Relaxed point defects in Lu2Si2O7 (P41212)

Each is one defect in a periodic cell, named by the atoms that it adds and removes. Nearby atoms may have rearranged, and its site needn't be the most stable one. Unless it was free, the lattice is the bulk crystal's, which may come from another functional.

One interstitial Cu atom (CuLu16O56Si16, charge +1), loosely relaxed in r2SCAN:
89
Lattice="6.5557 6.5557 0 -6.5557 6.5557 0 0 0 11.9529" pbc="T T T"
Cu -5.665 7.432 0.004
O 2.057 8.604 0.012
O -4.339 8.764 0.016
O -4.571 5.574 0.592
O 2.006 5.617 0.58
O -0.356 4.333 0.903
O -0.36 10.886 0.91
Lu -2.447 5.588 1.401
Lu 4.088 5.596 1.392
O -2.856 3.474 1.508
Si 0.652 5.532 1.469
O -0.444 6.72 1.499
O 6.161 6.727 1.531
Si 2.621 8.825 1.539
Si 0.651 12.012 1.539
Lu -0.809 8.841 1.642
Si -3.876 8.887 1.616
O -2.783 10.053 1.585
Lu -0.892 2.343 1.693
O -2.925 7.639 2.122
O 3.638 7.641 2.109
O 1.271 2.388 2.403
O 1.273 8.912 2.426
O 1.228 5.332 2.993
O 1.23 11.846 3.043
O -2.368 5.283 3.579
O 4.206 5.289 3.581
O -1.078 2.933 3.889
O -1.072 9.477 3.894
Lu -2.3 7.372 4.404
Lu 4.246 7.368 4.385
O -0.176 0.444 4.484
Si -2.28 3.929 4.467
Si 1.008 5.901 4.521
O -0.182 6.994 4.482
O -3.465 9.387 4.477
O 3.092 9.387 4.502
Si -2.268 10.48 4.458
Lu 0.974 2.455 4.61
Si -5.548 5.901 4.559
Lu 0.97 9.009 4.616
O -4.351 6.898 5.121
O 2.198 6.9 5.103
O 0.914 4.548 5.408
O 0.905 11.102 5.435
O -2.051 4.496 5.989
O -2.067 11.035 5.99
O 4.556 7.451 6.544
O -1.997 7.461 6.579
O 0.352 2.197 6.858
O 0.355 8.748 6.876
Si -0.645 1 7.422
Lu -4.092 7.528 7.363
Lu 2.462 7.524 7.359
O 2.841 3.089 7.512
Si -2.617 4.273 7.513
Si 3.936 4.284 7.524
O -6.102 6.374 7.504
O 0.45 6.367 7.505
Si -0.641 7.558 7.461
O 2.842 9.644 7.483
Lu 0.823 4.247 7.584
Lu 0.825 10.795 7.591
O -3.611 5.475 8.09
O 2.933 5.481 8.087
O -1.265 4.183 8.404
O -1.256 10.756 8.402
O 5.298 7.782 8.937
O -1.21 7.78 8.989
O -4.145 7.823 9.576
O 2.371 7.824 9.551
O 1.091 3.622 9.861
O 1.097 10.188 9.87
Lu -4.202 5.662 10.285
Lu 2.292 5.745 10.341
Si 2.341 2.673 10.367
O 3.504 3.771 10.41
Si 5.463 7.202 10.441
Si 2.281 9.17 10.44
O 0.182 12.716 10.449
O -3.074 3.698 10.477
O 0.174 6.108 10.487
Si -1.015 7.204 10.514
Lu -0.958 4.105 10.581
Lu -0.949 10.639 10.588
O -2.212 6.19 11.074
O 4.34 6.184 11.068
O -0.985 1.979 11.389
O -0.938 8.558 11.402

One interstitial Cu atom (CuLu16O56Si16, charge +3), loosely relaxed in r2SCAN:
89
Lattice="6.5557 6.5557 0 -6.5557 6.5557 0 0 0 11.9529" pbc="T T T"
O 2.029 8.579 -0.001
O -4.418 8.692 0.001
O 1.975 5.614 0.54
O -4.687 5.917 0.566
O -0.381 4.329 0.891
O -0.322 10.885 0.899
O -2.938 3.533 1.448
Lu -2.421 5.633 1.406
Lu 4.001 5.612 1.384
Si 0.64 5.528 1.456
O -0.461 6.711 1.492
O 6.129 6.753 1.506
Si 2.583 8.838 1.521
O -2.816 10.052 1.494
Si -3.896 8.885 1.625
Si 0.596 12.023 1.593
Lu -0.816 8.829 1.657
Lu -0.958 2.418 1.772
O -2.93 7.654 2.123
O 3.643 7.686 2.082
O 1.23 2.358 2.365
O 1.252 8.913 2.423
O -5.29 5.298 3.03
O 1.236 5.327 2.968
O 4.205 5.288 3.544
O -2.38 5.287 3.563
O -1.086 2.947 3.885
O -1.076 9.485 3.877
O -0.181 0.441 4.434
Lu -2.297 7.369 4.418
Lu 4.227 7.362 4.396
O -3.474 9.392 4.426
Si -2.273 10.484 4.441
Si -2.298 3.939 4.462
Si 1.003 5.9 4.499
O -0.188 6.991 4.453
O 3.085 9.386 4.484
Lu 0.974 2.461 4.611
Si -5.548 5.909 4.562
Lu 0.961 8.996 4.616
O -4.361 6.908 5.124
O 2.191 6.895 5.089
O 0.908 4.546 5.382
O 0.894 11.104 5.418
O -2.05 4.501 5.977
O -2.08 11.028 5.977
O 4.552 7.445 6.537
O -2.008 7.462 6.576
O 0.357 2.192 6.836
O 0.344 8.741 6.869
Lu -4.094 7.528 7.345
Lu 2.442 7.512 7.337
Si -0.643 1.003 7.393
O 2.842 3.078 7.532
Si -2.612 4.254 7.491
Lu 0.82 4.257 7.54
Si 3.933 4.28 7.515
O -6.112 6.369 7.526
O 0.436 6.366 7.508
Si -0.653 7.556 7.457
O 2.836 9.635 7.472
Lu 0.813 10.778 7.559
O -3.602 5.467 8.068
O 2.932 5.476 8.078
O -1.265 4.174 8.391
O -1.262 10.755 8.408
O -1.258 1.259 8.923
O -1.226 7.788 8.988
O 2.36 7.804 9.529
O -4.199 7.781 9.59
O 1.103 3.624 9.832
O 1.134 10.196 9.871
Lu -4.132 5.592 10.181
Si 2.333 2.656 10.329
Lu 2.276 5.736 10.299
Si 5.468 7.148 10.361
Si 2.286 9.135 10.431
O -3.019 3.614 10.502
O 3.502 3.733 10.452
Lu -0.919 4.13 10.549
O 0.16 6.091 10.463
Si -1.025 7.192 10.499
O 0.2 12.682 10.451
Lu -0.939 10.55 10.571
O -2.223 6.17 11.061
O 4.332 6.228 11.054
O -0.634 1.865 11.383
O -0.937 8.527 11.413
Cu -5.742 7.364 11.948

One interstitial Cu atom (CuLu16O56Si16, charge -1), loosely relaxed in r2SCAN:
89
Lattice="6.5557 6.5557 0 -6.5557 6.5557 0 0 0 11.9529" pbc="T T T"
Cu -5.513 7.403 0.2
O -4.504 5.249 0.507
O 1.948 5.572 0.511
O -0.408 4.377 0.879
O -0.497 11.123 0.928
Lu -2.535 5.489 1.381
Si 0.609 5.57 1.429
O -2.758 3.312 1.518
Lu 3.966 5.539 1.497
O -0.444 6.796 1.479
Si 2.557 8.827 1.53
Si 0.524 12.387 1.509
Lu -0.756 2.238 1.617
Si -3.937 8.809 1.575
Lu -0.831 8.945 1.61
O -2.81 9.971 1.592
O -2.97 7.575 2.114
O 5.637 6.706 2.25
O 3.244 7.507 2.174
O 1.204 9.133 2.377
O 1.306 2.548 2.48
O 1.215 5.361 2.942
O -5.289 5.475 2.979
O -2.331 5.213 3.55
O 3.995 5.154 3.695
O -1.046 2.865 3.871
O -1.095 9.427 3.903
Lu 4.338 7.283 4.231
Si -2.241 3.861 4.438
Lu -2.262 7.301 4.357
Si -5.485 5.882 4.548
Si 1.067 5.891 4.484
O -0.143 6.965 4.487
O 3.122 9.338 4.488
Si -2.292 10.378 4.543
Lu 0.98 2.412 4.628
Lu 1.002 8.974 4.561
O -0.105 0.416 4.716
O -3.445 9.251 4.653
O 2.24 6.9 5.073
O -4.258 6.813 5.152
O 0.981 4.531 5.37
O 0.964 11.047 5.376
O -2.001 4.453 5.958
O -1.972 10.938 6.05
O 4.595 7.454 6.48
O -1.943 7.431 6.555
O 0.406 2.204 6.876
O 0.394 8.748 6.856
Lu -4.034 7.517 7.349
Lu 2.534 7.529 7.291
Si -0.609 0.982 7.365
Si -0.594 7.555 7.439
Si -2.57 4.277 7.489
O -6.053 6.366 7.47
O 0.506 6.371 7.491
O 2.888 9.648 7.466
O 2.901 3.084 7.596
Lu 0.881 4.259 7.555
Si 3.999 4.276 7.576
Lu 0.867 10.795 7.564
O -3.565 5.474 8.064
O 2.991 5.498 8.061
O -1.212 4.204 8.373
O -1.188 10.788 8.439
O 5.311 7.758 8.878
O -1.183 7.789 8.957
O 2.388 7.849 9.504
O -4.124 7.843 9.571
O 1.137 3.687 9.795
O 1.127 10.208 9.843
Si 2.386 2.728 10.3
O 3.558 3.825 10.349
Lu -4.184 5.644 10.335
Lu 2.332 5.794 10.331
O -3.017 3.678 10.423
Si 5.531 7.234 10.408
Si 2.306 9.186 10.413
O 0.24 12.757 10.359
O 0.206 6.164 10.459
Si -0.992 7.247 10.498
Lu -0.915 4.15 10.57
Lu -0.893 10.744 10.639
O -2.178 6.224 11.056
O 4.381 6.256 11.063
O -0.894 2.034 11.297
O -0.918 8.618 11.367
O 2.206 2.331 11.894
O 2.044 8.619 11.926

One interstitial Cu atom (CuLu16O56Si16, atomic moments summing to 0.7 μB), loosely relaxed in r2SCAN:
89
Lattice="6.5557 6.5557 0 -6.5557 6.5557 0 0 0 11.9529" pbc="T T T"
O 2.072 8.588 0.035
O -4.26 8.723 0.041
O 2.034 5.619 0.602
O -4.57 5.667 0.614
O -0.345 4.35 0.912
O -0.323 10.908 0.911
Lu -2.434 5.615 1.398
Lu 4.14 5.627 1.368
O -2.885 3.513 1.537
Si 0.67 5.539 1.48
O -0.422 6.731 1.517
O 6.178 6.762 1.595
Si 2.624 8.837 1.559
Si -3.848 8.903 1.639
Lu -0.781 8.856 1.645
O -2.755 10.074 1.595
Si 0.661 12.052 1.555
Lu -0.913 2.362 1.677
O 3.648 7.661 2.131
O -2.894 7.66 2.158
O 1.28 2.403 2.392
O 1.28 8.914 2.454
O 1.229 5.341 3.012
O 1.235 11.851 3.063
O -2.351 5.304 3.588
O 4.223 5.319 3.559
O -1.076 2.953 3.903
O -1.059 9.501 3.904
Lu -2.292 7.391 4.415
Lu 4.251 7.381 4.412
O -3.463 9.41 4.419
Si -2.269 10.507 4.427
O -0.175 0.461 4.492
Si -2.277 3.949 4.475
Si 1.009 5.921 4.536
O -0.179 7.015 4.495
O 3.096 9.405 4.502
Lu 0.975 2.476 4.616
Si -5.552 5.913 4.582
Lu 0.977 9.032 4.656
O -4.344 6.919 5.109
O 2.203 6.914 5.115
O 0.905 4.567 5.417
O 0.91 11.113 5.46
O -2.077 4.517 6.002
O 4.438 4.521 5.956
O -2.008 7.488 6.598
O 4.53 7.486 6.584
O 0.318 2.24 6.844
O 0.355 8.765 6.892
Si -0.652 1.035 7.438
O 2.776 3.082 7.421
O -6.123 6.4 7.36
Lu -4.12 7.515 7.356
Lu 2.445 7.524 7.391
Si -2.65 4.279 7.523
Si 3.885 4.258 7.478
O 0.436 6.38 7.494
Si -0.647 7.58 7.477
O 2.818 9.646 7.483
Lu 0.797 4.262 7.602
Lu 0.78 10.834 7.663
O -3.652 5.473 8.098
O 2.912 5.457 8.083
O -1.318 10.637 8.336
O -1.296 4.203 8.411
O -1.145 1.264 8.986
O -1.187 7.77 9.015
O -4.091 7.806 9.545
O 2.477 7.772 9.58
O 1.061 10.013 9.843
O 1.063 3.578 9.87
O 0.147 12.377 10.004
Lu -4.252 5.666 10.315
Si 2.31 2.624 10.384
O 3.469 3.737 10.382
Lu 2.36 5.719 10.363
Si 2.299 9.125 10.449
O -3.131 3.732 10.472
O 0.216 6.087 10.488
Si 5.681 7.139 10.482
Si -0.988 7.166 10.53
Lu -0.974 10.567 10.528
Lu -0.999 4.057 10.587
O 4.471 6.105 11.076
O -2.188 6.157 11.084
O -1.228 2.013 11.441
O -0.937 8.511 11.436
Cu 0.801 0.975 11.872

One interstitial Cu atom (CuLu16O56Si16, charge +2, atomic moments summing to 1 μB), relaxed in r2SCAN:
89
Lattice="6.5557 6.5557 0 -6.5557 6.5557 0 0 0 11.9529" pbc="T T T"
Cu -5.719 7.38 0.007
O 2.042 8.589 0.013
O -4.386 8.72 0.016
O 1.993 5.618 0.569
O -4.647 5.821 0.588
O -0.373 4.336 0.909
O -0.328 10.889 0.912
Lu -2.441 5.628 1.409
Lu 4.048 5.609 1.393
O -2.903 3.512 1.474
Si 0.648 5.533 1.47
O -0.454 6.716 1.502
O 6.141 6.743 1.538
Si 2.598 8.836 1.536
O -2.794 10.058 1.537
Si -3.884 8.896 1.622
Si 0.62 12.024 1.59
Lu -0.926 2.389 1.744
Lu -0.811 8.841 1.656
O -2.924 7.659 2.13
O 3.645 7.676 2.101
O 1.249 2.372 2.383
O 1.262 8.917 2.433
O 1.232 5.331 2.989
O 1.256 11.846 3.051
O -2.372 5.285 3.574
O 4.206 5.291 3.566
O -1.084 2.942 3.888
O -1.074 9.483 3.892
Lu -2.298 7.371 4.417
Lu 4.237 7.358 4.402
O -0.175 0.446 4.466
Si -2.289 3.938 4.472
Si 1.006 5.902 4.518
O -0.183 6.996 4.472
O -3.466 9.393 4.454
O 3.092 9.387 4.496
Si -2.269 10.487 4.455
Lu 0.979 2.462 4.612
Si -5.546 5.907 4.573
Lu 0.965 9.007 4.624
O -4.354 6.907 5.134
O 2.194 6.901 5.101
O 0.911 4.547 5.402
O 0.902 11.104 5.436
O -2.048 4.499 5.991
O -2.072 11.032 5.99
O 4.556 7.449 6.543
O -2.002 7.459 6.583
O 0.358 2.195 6.847
O 0.352 8.743 6.879
Si -0.641 1.002 7.405
Lu -4.088 7.529 7.367
Lu 2.457 7.513 7.354
O 2.845 3.083 7.531
Si -2.608 4.26 7.509
Si 3.939 4.281 7.526
O -6.102 6.373 7.516
O 0.447 6.366 7.513
Si -0.646 7.555 7.465
O 2.841 9.64 7.486
Lu 0.824 4.251 7.571
Lu 0.815 10.785 7.578
O -3.603 5.466 8.092
O 2.936 5.476 8.091
O -1.262 4.175 8.41
O -1.255 10.756 8.413
O 5.297 7.804 8.927
O -1.216 7.782 8.995
O 2.368 7.81 9.547
O -4.177 7.798 9.601
O 1.111 3.626 9.855
O 1.129 10.195 9.878
Lu -4.156 5.621 10.236
Lu 2.29 5.739 10.328
Si 2.348 2.665 10.363
O 3.51 3.755 10.446
Si 5.475 7.169 10.388
Si 2.288 9.146 10.443
O 0.195 12.69 10.443
O -3.036 3.645 10.506
O 0.168 6.095 10.484
Si -1.016 7.197 10.513
Lu -0.921 4.107 10.576
Lu -0.939 10.595 10.582
O -2.213 6.174 11.073
O 4.341 6.22 11.065
O -0.726 1.901 11.39
O -0.932 8.542 11.415
